Relaxed surfaces of Hg4CdS5 (P3m1)

Miller indices refer to the conventional cell with roughly a = 4.2 Å, c = 34.5 Å. A slab's termination, or an adsorbate's site, needn't be the most stable one. Unless it was free, the lattice is the bulk crystal's, which may come from another functional.

A (11-20) slab (10 Cd, 40 Hg and 50 S atoms), relaxed in r2SCAN+rVV10:
100
Lattice="7.1491 0 0 0 33.6995 0 0 0 22.635" pbc="T T F"
S 2.863 0.873 7.006
S 2.773 7.608 7.011
S 2.632 14.389 7.05
S 6.937 4.106 7.055
S 6.837 10.805 7.052
S 6.593 17.792 7.065
S 2.735 21.107 7.059
S 6.701 24.516 7.057
S 2.774 27.895 7.056
S 6.722 31.293 7.053
Hg 0.938 6.145 7.277
Hg 0.897 12.796 7.25
Hg 1.169 16.211 7.259
Hg 0.95 19.587 7.288
Hg 1.3 22.955 7.274
Hg 1.013 26.346 7.277
Hg 1.332 29.744 7.259
Hg 0.999 33.164 7.279
Cd 1.889 2.979 7.703
Cd 1.775 9.68 7.761
S 6.29 0.906 9.087
S 6.245 7.637 9.088
S 6.079 14.377 9.072
S 3.232 17.765 9.073
S 6.143 21.157 9.071
S 3.278 24.528 9.067
S 6.197 27.874 9.067
S 3.341 31.235 9.065
S 3.495 4.273 9.204
S 3.386 11.045 9.193
Hg 3.953 0.01 9.3
Cd 5.867 3.395 9.29
Hg 3.861 6.848 9.286
Cd 5.747 10.125 9.303
Hg 3.712 13.674 9.437
Hg 3.849 20.237 9.442
Hg 5.586 23.65 9.438
Hg 3.883 27.013 9.436
Hg 5.659 30.369 9.419
Hg 5.543 16.872 9.465
Hg 0.054 0.194 11.318
S 2.593 0.897 11.318
Cd 2.385 3.428 11.318
S 7.12 4.279 11.318
Hg 7.136 6.873 11.318
S 2.521 7.665 11.318
Cd 2.281 10.209 11.318
S 7.003 11.027 11.318
Hg 6.959 13.638 11.318
S 2.298 14.482 11.318
Hg 2.274 17.199 11.318
S 6.921 17.867 11.318
Hg 7.098 20.577 11.318
S 2.461 21.215 11.318
Hg 2.355 23.91 11.318
S 6.989 24.578 11.318
Hg 7.132 27.267 11.318
S 2.489 27.946 11.318
Hg 2.455 30.631 11.318
S 7.062 31.268 11.318
Hg 3.712 13.674 13.199
Hg 5.543 16.872 13.17
Hg 3.849 20.237 13.193
Hg 5.586 23.65 13.197
Hg 3.883 27.013 13.199
Hg 5.659 30.369 13.216
Hg 3.953 0.01 13.335
Cd 5.867 3.395 13.345
Hg 3.861 6.848 13.349
Cd 5.747 10.125 13.332
S 3.495 4.273 13.431
S 3.386 11.045 13.442
S 6.29 0.906 13.548
S 6.245 7.637 13.547
S 6.079 14.377 13.563
S 3.232 17.765 13.562
S 6.143 21.157 13.564
S 3.278 24.528 13.568
S 6.197 27.874 13.568
S 3.341 31.235 13.57
Cd 1.889 2.979 14.932
Cd 1.775 9.68 14.874
Hg 0.95 19.587 15.347
Hg 0.938 6.145 15.358
Hg 0.897 12.796 15.385
Hg 1.169 16.211 15.376
Hg 1.3 22.955 15.361
Hg 1.013 26.346 15.358
Hg 1.332 29.744 15.376
Hg 0.999 33.164 15.356
S 2.863 0.873 15.629
S 6.937 4.106 15.58
S 2.773 7.608 15.624
S 6.837 10.805 15.584
S 2.632 14.389 15.585
S 6.593 17.792 15.57
S 2.735 21.107 15.576
S 6.701 24.516 15.578
S 2.774 27.895 15.579
S 6.722 31.293 15.582

A (10-10) slab (6 Cd, 24 Hg and 30 S atoms), relaxed in r2SCAN+rVV10 with the first 20 atoms held:
60
Lattice="4.1275 0 0 0 33.6995 0 0 0 22.7206" pbc="T T F"
S 2.064 4.152 10.765
Hg 2.064 6.684 10.765
S 2.064 10.863 10.765
Hg 2.064 13.397 10.765
S 2.064 17.625 10.765
Hg 2.064 20.16 10.765
S 2.064 24.383 10.765
Hg 2.064 26.918 10.765
S 2.064 31.142 10.765
Hg 2.064 33.676 10.765
S 0 0.822 11.956
Cd 0 3.347 11.956
S 0 7.534 11.956
Cd 0 10.059 11.956
S 0 14.246 11.956
Hg 0 16.781 11.956
S 0 21.004 11.956
Hg 0 23.539 11.956
S 0 27.763 11.956
Hg 0 30.298 11.956
S 0 17.483 6.936
S 0 24.232 6.935
S 0 30.97 6.931
S 0 3.981 6.985
S 0 10.716 6.988
Hg 0 6.266 7.711
Hg 0 13 7.729
Hg 0 19.772 7.703
Hg 0 26.523 7.699
Hg 0 33.259 7.68
S 2.064 0.829 8.334
Cd 2.064 3.405 8.298
S 2.064 7.554 8.344
Cd 2.064 10.128 8.29
Hg 2.064 16.921 8.272
Hg 2.064 23.681 8.277
S 2.064 27.794 8.348
Hg 2.064 30.43 8.287
S 2.064 14.29 8.359
S 2.064 21.043 8.352
S 0 4.176 14.357
Hg 0 6.834 14.45
S 0 10.866 14.369
Hg 0 13.528 14.428
S 0 17.644 14.381
Hg 0 20.29 14.439
S 0 24.419 14.374
Hg 0 27.063 14.446
S 0 31.192 14.364
Hg 0 0.138 14.464
Cd 2.064 2.982 15.041
Cd 2.064 9.663 15.041
Hg 2.064 16.367 15.019
Hg 2.064 23.142 15.014
Hg 2.064 29.92 15.01
S 2.064 0.677 15.794
S 2.064 7.357 15.793
S 2.064 14.069 15.776
S 2.064 20.848 15.776
S 2.064 27.627 15.778

A (11-21) slab (10 Cd, 40 Hg and 50 S atoms), relaxed in r2SCAN+rVV10 with the first 38 atoms held:
100
Lattice="7.1491 0 0 3.5745 33.7627 0 0 0 24.5245" pbc="T T F"
S 2.383 7.268 10.331
Cd 2.383 9.787 10.486
S 7.149 10.591 10.535
Hg 7.149 13.12 10.69
S 2.383 13.967 10.742
Hg 2.383 16.498 10.897
S 7.149 17.34 10.948
Hg 7.149 19.87 11.103
S 2.383 20.712 11.155
Hg 9.532 23.243 11.31
S 7.149 24.085 11.361
Hg 7.149 26.615 11.516
S 9.532 27.459 11.568
Hg 9.532 29.989 11.723
S 7.149 30.832 11.775
Hg 7.149 33.361 11.929
S 5.958 0.442 11.981
Cd 5.958 2.962 12.135
S 3.575 3.766 12.185
Hg 3.575 6.293 12.339
S 5.958 7.142 12.391
Cd 5.958 9.661 12.546
S 3.575 10.465 12.595
Hg 3.575 12.994 12.75
S 5.958 13.841 12.802
Hg 5.958 16.371 12.957
S 3.575 17.213 13.008
Hg 3.575 19.744 13.163
S 5.958 20.586 13.215
Hg 5.958 23.116 13.37
S 3.575 23.959 13.421
Hg 3.575 26.489 13.576
S 5.958 27.332 13.628
Hg 5.958 29.863 13.783
S 3.575 30.705 13.834
S 2.383 0.316 14.041
Hg 3.575 33.235 13.989
Cd 2.383 2.836 14.195
S 7.138 23.977 6.931
S 9.418 27.357 7.21
Hg 8.251 29.362 7.499
S 6.676 31.122 7.483
S 6.333 0.704 7.664
Hg 8.092 32.992 7.798
S 3.338 3.929 7.936
Hg 9.222 24.025 7.998
Hg 6.728 26.064 7.985
S 6.069 7.342 8.065
S 3.403 10.663 8.348
Cd 5.472 2.872 8.45
S 6.129 14.061 8.539
Hg 3.986 6.18 8.622
S 3.39 17.42 8.73
S 6.161 20.56 8.793
Cd 5.553 9.605 8.868
Hg 4.028 12.917 9.057
Hg 5.502 16.312 9.269
Hg 3.5 27.293 9.325
Hg 5.972 22.868 9.422
Hg 3.976 19.678 9.506
S 3.864 24.375 9.451
S 6.002 27.763 9.46
S 10.37 30.926 9.496
S 2.572 0.457 9.764
Hg 5.602 30.67 9.884
Hg 3.729 33.519 9.911
Cd 2.337 2.977 10.071
S 7.102 3.866 10.083
Hg 7.115 6.462 10.194
S 7.132 3.684 14.253
Hg 7.26 6.318 14.452
S 2.551 6.948 14.574
Cd 2.383 9.489 14.661
S 7.135 10.331 14.667
Hg 7.184 12.913 14.913
S 2.395 13.836 14.86
Hg 9.132 22.684 14.981
Hg 2.316 16.504 15.142
S 7.058 17.268 15.104
Hg 7.714 26.082 15.209
S 2.402 20.311 15.348
Hg 9.004 29.534 15.4
S 7.009 23.811 15.589
Hg 7.613 32.915 15.602
Hg 7.13 20.001 15.725
Cd 5.611 2.426 15.775
S 9.755 27.252 15.81
S 6.917 30.592 16.031
Hg 4.25 5.598 16.198
Cd 5.52 9.208 16.218
S 6.175 0.093 16.28
S 3.42 3.356 16.444
Hg 3.899 12.518 16.363
Hg 5.706 15.766 16.527
S 6.204 6.895 16.709
S 3.38 10.17 16.877
S 6.069 13.429 17.132
Hg 4.364 18.895 17.29
S 5.554 20.879 17.298
S 3.481 16.711 17.373

A (11-21) slab (10 Cd, 40 Hg and 50 S atoms), relaxed in r2SCAN+rVV10 with the first 38 atoms held:
100
Lattice="7.1491 0 0 3.5745 33.7627 0 0 0 24.5245" pbc="T T F"
S 7.149 10.591 10.328
Hg 7.149 13.12 10.483
S 2.383 13.967 10.535
Hg 2.383 16.498 10.69
S 7.149 17.34 10.742
Hg 7.149 19.87 10.897
S 2.383 20.712 10.948
Hg 9.532 23.243 11.103
S 7.149 24.085 11.155
Hg 7.149 26.615 11.31
S 9.532 27.459 11.361
Hg 9.532 29.989 11.516
S 7.149 30.832 11.568
Hg 7.149 33.361 11.723
S 5.958 0.442 11.775
Cd 5.958 2.962 11.929
S 3.575 3.766 11.978
Hg 3.575 6.293 12.133
S 5.958 7.142 12.185
Cd 5.958 9.661 12.339
S 3.575 10.465 12.388
Hg 3.575 12.994 12.543
S 5.958 13.841 12.595
Hg 5.958 16.371 12.75
S 3.575 17.213 12.802
Hg 3.575 19.744 12.957
S 5.958 20.586 13.008
Hg 5.958 23.116 13.163
S 3.575 23.959 13.215
Hg 3.575 26.489 13.37
S 5.958 27.332 13.421
Hg 5.958 29.863 13.576
S 3.575 30.705 13.628
S 2.383 0.316 13.834
Hg 3.575 33.235 13.783
Cd 2.383 2.836 13.989
S 7.149 3.639 14.038
Hg 7.149 6.167 14.193
S 9.523 27.379 6.938
S 7.239 30.745 7.224
S 6.358 0.74 7.435
Hg 8.282 32.825 7.519
S 3.29 3.953 7.68
S 6.196 7.402 7.875
Hg 7.437 27.379 7.997
Hg 9.845 29.513 7.956
S 3.394 10.676 8.12
Cd 5.407 2.865 8.214
Hg 4.202 6.113 8.228
S 6.13 14.065 8.336
S 3.39 17.439 8.531
Cd 5.538 9.637 8.66
S 6.137 20.8 8.734
Hg 4.027 12.927 8.849
S 3.362 23.929 8.782
Hg 5.497 16.322 9.065
Hg 4.025 19.69 9.261
Hg 6.012 30.593 9.341
Hg 3.504 26.245 9.4
S 2.69 0.513 9.513
Hg 5.548 23.062 9.508
S 5.65 27.722 9.452
S 3.53 31.132 9.479
Hg 0.253 0.197 9.74
Cd 2.335 3.044 9.86
S 7.066 3.874 9.852
Hg 7.237 6.507 10.039
S 2.515 7.212 10.015
Cd 2.395 9.747 10.245
S 2.429 7.025 14.285
Cd 2.336 9.596 14.437
S 7.083 10.377 14.482
Hg 7.258 13.029 14.649
S 2.565 13.572 14.789
S 7.211 17.185 14.831
Hg 2.368 16.09 14.864
Hg 7.538 26.072 14.982
S 2.433 20.679 15.073
Hg 7.188 19.878 15.164
Hg 8.978 29.465 15.206
S 7.12 23.696 15.359
Hg 7.649 32.9 15.405
Cd 5.567 2.48 15.599
S 9.67 27.185 15.589
Hg 4.033 5.738 15.823
Hg 9.519 23.45 15.779
S 6.923 30.608 15.817
Cd 5.559 9.077 15.982
S 6.18 0.151 16.053
S 3.394 3.412 16.229
Hg 5.588 16.054 16.315
S 6.156 6.761 16.478
Hg 4.371 12.289 16.485
Hg 3.621 19.071 16.463
S 3.417 10.103 16.671
S 6.245 13.691 16.892
S 3.406 16.759 17.148
S 5.944 19.971 17.331
Hg 5.125 22.174 17.275
S 4.026 24.211 17.309

A (11-22) slab (10 Cd, 40 Hg and 50 S atoms), relaxed in r2SCAN+rVV10 with the first 44 atoms held:
100
Lattice="7.1491 0 0 0 33.9514 0 0 0 25.9518" pbc="T T F"
Hg 2.383 16.155 10.876
Hg 3.575 33.175 10.882
S 5.958 0.063 10.984
S 0 16.992 10.979
Cd 5.958 2.569 11.291
Hg 0 19.509 11.287
S 3.575 3.368 11.389
S 2.383 20.346 11.389
Hg 3.575 5.882 11.697
Hg 2.383 22.862 11.698
S 5.958 6.726 11.8
S 0 23.7 11.8
Cd 5.958 9.231 12.107
Hg 0 26.217 12.109
S 3.575 10.03 12.205
S 2.383 27.055 12.211
Hg 3.575 12.545 12.513
Hg 2.383 29.571 12.519
S 5.958 13.388 12.616
S 0 30.409 12.622
Hg 5.958 15.904 12.925
Hg 0 32.924 12.93
S 3.575 16.741 13.027
S 2.383 33.763 13.033
Cd 2.383 2.318 13.34
Hg 3.575 19.258 13.335
S 0 3.117 13.438
S 5.958 20.095 13.438
Hg 0 5.631 13.746
Hg 5.958 22.612 13.746
S 2.383 6.475 13.849
S 3.575 23.45 13.849
Cd 2.383 8.98 14.156
Hg 3.575 25.966 14.157
S 0 9.779 14.254
S 5.958 26.804 14.26
Hg 0 12.294 14.562
Hg 5.958 29.321 14.568
S 2.383 13.137 14.665
S 3.575 30.158 14.67
Hg 2.383 15.653 14.973
Hg 3.575 32.673 14.979
S 0 16.49 15.076
S 5.958 33.513 15.081
S 2.296 20.614 6.915
S 0.061 23.907 7.492
Hg 0.192 20.552 7.96
Hg 1.134 25.949 7.955
S 2.751 27.672 7.995
Hg 2.63 22.683 8.092
S 3.301 17.042 8.412
S 6.682 31.016 8.383
Hg 1.374 29.553 8.454
S 2.582 0.3 8.756
S 6.973 3.563 9.205
Hg 3.237 19.387 9.208
Hg 0.503 33.117 9.197
Hg 5.338 16.845 9.51
S 5.59 20.669 9.477
S 2.545 6.938 9.598
Hg 5.962 23.598 9.602
Cd 1.987 2.509 9.655
S 3.498 24.167 9.718
Hg 0.445 5.778 10.045
S 6.304 27.332 9.956
S 7.009 10.308 10.075
Hg 3.927 27.045 10.305
S 2.59 13.69 10.363
S 3.33 30.625 10.412
Cd 1.976 9.154 10.483
Hg 5.733 29.944 10.578
Hg 0.52 12.537 10.895
Hg 0.646 18.769 15.013
Cd 5.919 2.098 15.439
Hg 1.726 22.172 15.412
S 3.53 2.91 15.503
S 2.659 19.978 15.605
Hg 0.547 25.58 15.773
Hg 3.613 5.511 15.905
S 6.046 6.253 15.967
S 6.854 23.308 16.039
Hg 1.895 28.931 16.163
Cd 5.927 8.833 16.279
S 3.5 9.541 16.354
S 2.629 26.593 16.447
Hg 0.433 32.232 16.573
S 3.739 16.827 16.717
S 5.982 12.739 16.786
Hg 5.083 14.942 16.76
S 6.923 29.872 16.873
Cd 2.002 1.579 16.962
Hg 3.513 12.117 16.988
S 2.569 33.161 17.285
Hg 0.468 4.827 17.423
S 6.982 2.482 17.684
Cd 1.972 8.181 17.787
S 2.567 5.834 18.183
S 6.97 9.116 18.569
Hg 0.791 11.281 18.617
S 2.168 13.131 18.739

A (11-20) slab (16 Cd, 64 Hg and 80 S atoms), relaxed in r2SCAN+rVV10 with the first 80 atoms held:
160
Lattice="7.1491 0 0 0 33.6995 0 0 0 28.8263" pbc="T T F"
S 2.383 0.822 11.318
Cd 2.383 3.347 11.318
S 0 4.152 11.318
Hg 0 6.684 11.318
S 2.383 7.534 11.318
Cd 2.383 10.059 11.318
S 0 10.863 11.318
Hg 0 13.397 11.318
S 2.383 14.246 11.318
Hg 2.383 16.781 11.318
S 0 17.625 11.318
Hg 0 20.16 11.318
S 2.383 21.004 11.318
Hg 2.383 23.539 11.318
S 0 24.383 11.318
Hg 0 26.918 11.318
S 2.383 27.763 11.318
Hg 2.383 30.298 11.318
S 0 31.142 11.318
Hg 0 33.676 11.318
S 5.958 0.822 13.381
Cd 5.958 3.347 13.381
S 3.575 4.152 13.381
Hg 3.575 6.684 13.381
S 5.958 7.534 13.381
Cd 5.958 10.059 13.381
S 3.575 10.863 13.381
Hg 3.575 13.397 13.381
S 5.958 14.246 13.381
Hg 5.958 16.781 13.381
S 3.575 17.625 13.381
Hg 3.575 20.16 13.381
S 5.958 21.004 13.381
Hg 5.958 23.539 13.381
S 3.575 24.383 13.381
Hg 3.575 26.918 13.381
S 5.958 27.763 13.381
Hg 5.958 30.298 13.381
S 3.575 31.142 13.381
Hg 3.575 33.676 13.381
S 2.383 0.822 15.445
Cd 2.383 3.347 15.445
S 0 4.152 15.445
Hg 0 6.684 15.445
S 2.383 7.534 15.445
Cd 2.383 10.059 15.445
S 0 10.863 15.445
Hg 0 13.397 15.445
S 2.383 14.246 15.445
Hg 2.383 16.781 15.445
S 0 17.625 15.445
Hg 0 20.16 15.445
S 2.383 21.004 15.445
Hg 2.383 23.539 15.445
S 0 24.383 15.445
Hg 0 26.918 15.445
S 2.383 27.763 15.445
Hg 2.383 30.298 15.445
S 0 31.142 15.445
Hg 0 33.676 15.445
S 5.958 0.822 17.509
Cd 5.958 3.347 17.509
S 3.575 4.152 17.509
Hg 3.575 6.684 17.509
S 5.958 7.534 17.509
Cd 5.958 10.059 17.509
S 3.575 10.863 17.509
Hg 3.575 13.397 17.509
S 5.958 14.246 17.509
Hg 5.958 16.781 17.509
S 3.575 17.625 17.509
Hg 3.575 20.16 17.509
S 5.958 21.004 17.509
Hg 5.958 23.539 17.509
S 3.575 24.383 17.509
Hg 3.575 26.918 17.509
S 5.958 27.763 17.509
Hg 5.958 30.298 17.509
S 3.575 31.142 17.509
Hg 3.575 33.676 17.509
S 2.731 7.456 7.012
S 2.785 0.754 7.051
S 6.883 3.993 7.073
S 6.905 10.699 7.062
S 2.728 14.254 7.068
S 6.703 17.663 7.097
S 2.806 21.005 7.115
S 6.742 24.384 7.118
S 2.775 27.794 7.119
S 6.685 31.152 7.1
Hg 0.847 6.056 7.314
Hg 0.961 12.695 7.275
Hg 1.291 16.097 7.285
Hg 1.035 19.474 7.306
Hg 1.357 22.844 7.321
Hg 1.029 26.233 7.319
Hg 1.321 29.635 7.309
Hg 0.919 33.052 7.315
Cd 1.841 2.881 7.708
Cd 1.862 9.588 7.735
S 6.163 0.77 9.117
S 6.169 7.489 9.103
S 6.19 14.232 9.09
S 3.355 17.596 9.106
S 6.168 20.988 9.116
S 3.357 24.372 9.112
S 6.172 27.748 9.114
S 3.346 31.101 9.113
S 3.477 4.153 9.199
S 3.484 10.894 9.196
Cd 5.841 3.258 9.31
Hg 3.791 6.721 9.31
Cd 5.848 9.984 9.309
Hg 3.85 13.491 9.42
Hg 3.84 33.576 9.373
Hg 5.641 16.71 9.494
Hg 3.902 20.057 9.5
Hg 5.625 23.45 9.498
Hg 3.899 26.837 9.488
Hg 5.633 30.218 9.483
Hg 2.067 16.71 19.333
Hg 0.327 20.057 19.326
Hg 2.05 23.45 19.328
Hg 0.325 26.837 19.338
Hg 2.059 30.218 19.343
Hg 0.275 13.491 19.406
Cd 2.267 3.258 19.516
Hg 0.216 6.721 19.516
Cd 2.273 9.984 19.517
Hg 0.266 33.576 19.454
S 7.051 4.153 19.628
S 7.059 10.894 19.631
S 2.589 0.77 19.709
S 2.595 7.489 19.723
S 2.615 14.232 19.736
S 6.93 17.596 19.72
S 2.593 20.988 19.711
S 6.932 24.372 19.715
S 2.597 27.748 19.712
S 6.92 31.101 19.713
Cd 5.416 2.881 21.119
Cd 5.437 9.588 21.091
Hg 4.421 6.056 21.512
Hg 4.866 16.097 21.541
Hg 4.61 19.474 21.521
Hg 4.932 22.844 21.505
Hg 4.603 26.233 21.507
Hg 4.896 29.635 21.517
Hg 4.494 33.052 21.511
Hg 4.536 12.695 21.551
S 3.128 17.663 21.729
S 6.38 21.005 21.712
S 3.167 24.384 21.708
S 6.349 27.794 21.707
S 3.111 31.152 21.726
S 6.36 0.754 21.775
S 3.308 3.993 21.753
S 6.306 7.456 21.814
S 3.331 10.699 21.764
S 6.302 14.254 21.758
